Relaxed point defects in Cu2CdGeSe2S2 (C2)

Each is one defect in a periodic cell, named by the atoms that it adds and removes. Nearby atoms may have rearranged, and its site needn't be the most stable one. Unless it was free, the lattice is the bulk crystal's, which may come from another functional.

V in place of one Ge atom (Cd6Cu12Ge5S12Se12V, charge +1), loosely relaxed in r2SCAN:
48
Lattice="3.4938 -8.4394 5.0139 3.4938 8.4394 5.0139 -5.1067 0 10.0577" pbc="T T T"
S 0.529 1.313 2.029
Cu 1.157 -2.819 3.63
Cu 1.183 2.788 3.639
Se -0.572 -1.231 4.315
Se 1.472 -4.064 5.69
Se 1.488 1.532 5.698
Cu -0.252 -0.022 6.423
S 4.063 -1.512 7.039
S -1.994 1.321 7.042
S 4.039 4.131 7.026
V 2.22 -8.326 7.54
Ge 2.218 -2.727 7.53
Ge 2.219 2.882 7.53
S 0.37 -1.513 8.017
S 0.399 4.132 8.033
Cu 4.683 -0.019 8.629
Cu -1.365 2.813 8.646
Cu -1.398 -2.821 8.652
Se 2.966 -4.06 9.372
Se -3.1 -1.244 9.389
Se 2.953 1.533 9.365
Cd 0.918 -0.038 10.037
Cd 0.934 -5.618 10.061
Cd 0.939 5.58 10.074
Se -1.088 -4.061 10.722
Se 5.019 -1.215 10.746
Se -1.082 1.565 10.712
Cu 3.289 -2.815 11.432
Cu 3.257 2.786 11.43
Cu -2.797 0.025 11.459
S 1.515 -1.492 12.061
S 1.509 4.114 12.073
Ge -0.334 -8.354 12.555
Ge -0.335 -2.73 12.555
Ge -0.334 2.882 12.557
S 3.905 1.311 13.036
S -2.177 4.112 13.042
S -2.183 -1.492 13.058
Cu 2.122 0.021 13.661
Se 0.416 -4.056 14.392
Se 0.413 1.565 14.401
Cd -1.606 5.578 15.042
Cd -1.604 -5.619 15.054
Cd -1.587 -0.035 15.078
Se 2.429 -1.252 15.728
Cu 0.718 -2.827 16.462
Cu 0.689 2.805 16.467
S 1.326 1.319 18.074

V in place of one Ge atom (Cd6Cu12Ge5S12Se12V, charge -1, atomic moments summing to 1.8 μB), relaxed in r2SCAN:
48
Lattice="3.4938 -8.4394 5.0139 3.4938 8.4394 5.0139 -5.1067 0 10.0577" pbc="T T T"
S 0.633 1.342 2.017
Cu 1.169 -2.828 3.65
Cu 1.198 2.806 3.634
Se -0.523 -1.259 4.362
Cd 3.435 -0.033 5.003
Cd 3.447 5.639 5.024
Se 1.5 -4.102 5.697
Se 1.443 1.562 5.709
Cu -0.246 -0.057 6.427
S 4.047 -1.505 7.008
S -1.979 1.317 7.047
S 4.057 4.138 7.028
V 2.226 -8.296 7.54
Ge 2.22 -2.747 7.531
Ge 2.22 2.908 7.527
S 0.382 4.136 8.032
S 0.391 -1.51 8.061
Cu 4.68 -0.047 8.64
Cu -1.402 -2.812 8.65
Cu -1.367 2.808 8.656
Se 2.992 1.57 9.349
Se 2.936 -4.097 9.368
Se -3.099 -1.241 9.381
Cd 0.902 -5.686 10.004
Cd 0.987 5.64 10.035
Cd 1.003 -0.03 10.058
Se -1.079 -4.066 10.723
Se 4.974 -1.25 10.706
Se -1.024 1.552 10.712
Cu 3.282 -2.823 11.414
Cu 3.233 2.808 11.428
Cu -2.755 0.004 11.451
S 1.522 -1.514 12.077
S 1.489 4.144 12.057
Ge -0.335 -8.339 12.556
Ge -0.333 -2.726 12.555
Ge -0.338 2.905 12.557
S -2.189 -1.514 13.038
S 3.807 1.338 13.039
S -2.163 4.144 13.061
Cu 2.082 0.007 13.662
Se 0.407 -4.063 14.391
Se 0.353 1.552 14.399
Cd -1.576 -5.686 15.107
Se 2.427 -1.243 15.733
Cu 0.724 -2.816 16.464
Cu 0.69 2.801 16.454
S 1.309 1.316 18.066

V in place of one Ge atom (Cd6Cu12Ge5S12Se12V, charge -3, atomic moments summing to 1.8 μB), relaxed in r2SCAN:
48
Lattice="3.4938 -8.4394 5.0139 3.4938 8.4394 5.0139 -5.1067 0 10.0577" pbc="T T T"
S 0.585 1.312 1.992
Cu 1.226 2.739 3.627
Cu 1.218 -2.776 3.669
Se -0.585 -1.325 4.379
Cd 3.419 0.041 5.048
Cd 3.356 -5.726 5.064
Cd 3.53 5.547 5.102
Se 1.405 -4.078 5.715
Se 1.445 1.556 5.711
Cu -0.221 -0.054 6.408
S 4.045 -1.503 7.005
S 4.497 4.238 6.964
S -1.979 1.268 7.066
V 2.216 -8.383 7.534
Ge 2.219 -2.748 7.527
Ge 2.215 3.255 7.516
S 0.398 -1.5 8.057
S -0.065 4.24 8.104
Cu 4.652 -0.046 8.649
Cu -1.366 -2.831 8.659
Cu -1.604 2.759 8.702
Se 3.026 -4.073 9.346
Se 2.995 1.571 9.33
Se -3.072 -1.268 9.38
Cd 1.08 -5.733 9.993
Cd 1.033 0.046 10.013
Cd 0.905 5.547 9.962
Se -0.869 -4.075 10.684
Se 5.02 -1.319 10.68
Se -1.051 1.551 10.719
Cu 3.227 -2.779 11.394
Cu -2.774 0.003 11.443
Cu 3.195 2.737 11.426
S 1.479 -1.437 12.049
S 1.487 4.137 12.057
Ge -0.332 -8.388 12.556
Ge -0.334 -2.692 12.558
Ge -0.336 2.901 12.56
S -2.147 -1.434 13.068
S 3.844 1.314 13.06
S -2.16 4.134 13.064
Cu 2.09 0.011 13.666
Se 0.201 -4.074 14.433
Se 0.385 1.563 14.407
Se 2.407 -1.267 15.733
Cu 0.943 2.765 16.438
Cu 0.7 -2.839 16.456
S 1.315 1.263 18.057

V in place of one Ge atom (Cd6Cu12Ge5S12Se12V, atomic moments summing to 0.9 μB), loosely relaxed in r2SCAN:
48
Lattice="3.4938 -8.4394 5.0139 3.4938 8.4394 5.0139 -5.1067 0 10.0577" pbc="T T T"
S 0.573 1.339 2.002
Cu 1.163 -2.818 3.646
Cu 1.181 2.797 3.637
Se -0.56 -1.252 4.361
Cd 3.481 -0.03 5.017
Cd 3.458 5.602 4.999
Se 1.477 -4.073 5.695
Se 1.473 1.55 5.706
Cu -0.245 -0.028 6.433
S 4.054 -1.508 7.026
S 4.037 4.145 7.035
S -1.989 1.319 7.051
V 2.22 -8.314 7.542
Ge 2.216 -2.734 7.531
Ge 2.217 2.897 7.532
S 0.376 -1.509 8.036
S 0.394 4.142 8.032
Cu 4.675 -0.021 8.621
Cu -1.365 2.822 8.644
Cu -1.408 -2.809 8.653
Se 2.954 -4.066 9.373
Se -3.108 -1.242 9.394
Se 2.962 1.556 9.362
Cd 0.917 -5.641 10.045
Cd 0.95 -0.028 10.044
Cd 0.97 5.602 10.066
Se -1.091 -4.059 10.722
Se 4.999 -1.236 10.706
Se -1.059 1.569 10.71
Cu 3.275 -2.814 11.424
Cu 3.254 2.791 11.443
Cu -2.773 0.023 11.459
S 1.504 -1.498 12.064
S 1.502 4.12 12.074
Ge -0.338 -8.35 12.557
Ge -0.34 -2.729 12.557
Ge -0.337 2.892 12.559
S -2.176 4.119 13.047
S -2.182 -1.497 13.055
S 3.856 1.33 13.069
Cu 2.086 0.02 13.659
Se 0.41 -4.055 14.394
Se 0.377 1.567 14.408
Cd -1.593 -5.642 15.075
Se 2.429 -1.247 15.726
Cu 0.721 -2.818 16.464
Cu 0.677 2.817 16.47
S 1.315 1.322 18.067
